Relaxed point defects in TiRhSi (Pnma)

Each is one defect in a periodic cell, named by the atoms that it adds and removes. Nearby atoms may have rearranged, and its site needn't be the most stable one. Unless it was free, the lattice is the bulk crystal's, which may come from another functional.

One Ti vacancy (Rh16Si16Ti15), relaxed in r2SCAN:
47
Lattice="-6.2577 0 7.2224 -6.2577 0 -7.2224 6.2577 -7.6081 0" pbc="T T T"
Si -1.487 -6.657 -6.381
Ti -3.331 -4.601 -5.926
Ti -6.383 -0.99 -4.98
Si -4.523 -2.656 -4.353
Si 1.71 -6.85 -4.301
Rh -2.205 -6.631 -4.125
Rh -2.114 -2.891 -4.077
Rh -4.084 -4.695 -3.16
Si -7.93 -0.892 -2.779
Si -1.771 -0.941 -2.774
Si -1.669 -4.807 -2.727
Rh 0.196 -6.718 -2.422
Ti -6.141 -2.903 -2.265
Ti 0.131 -2.758 -2.276
Ti 3.227 -6.692 -1.403
Ti -3.049 -2.782 -1.412
Ti -2.965 -6.677 -1.291
Si -4.862 -0.926 -1.063
Si 1.362 -4.781 -0.956
Si -4.812 -4.762 -0.87
Rh -7.228 -4.767 -0.471
Rh -0.989 -4.754 -0.478
Rh -7.226 -0.918 -0.489
Rh -0.961 -0.942 -0.477
Rh 0.949 -6.656 0.434
Rh -5.315 -6.625 0.544
Rh 0.958 -2.887 0.478
Rh -5.305 -2.83 0.454
Si -1.483 -2.852 0.824
Si -7.684 -2.839 0.836
Si -1.439 -6.635 0.902
Ti -3.354 -0.953 1.226
Ti -3.319 -4.838 1.339
Ti -9.525 -0.944 1.318
Ti -6.381 -4.824 2.264
Ti -0.129 -4.677 2.298
Ti -6.432 -0.941 2.325
Si 1.687 -6.616 2.702
Si -4.577 -2.847 2.717
Rh -2.198 -2.824 3.132
Rh -2.171 -6.629 3.167
Rh -4.104 -4.757 4.037
Rh -4.103 -0.933 4.05
Si -1.705 -4.722 4.484
Ti 0.144 -6.655 4.918
Ti -3.012 -2.797 5.899
Si -4.816 -0.917 6.369
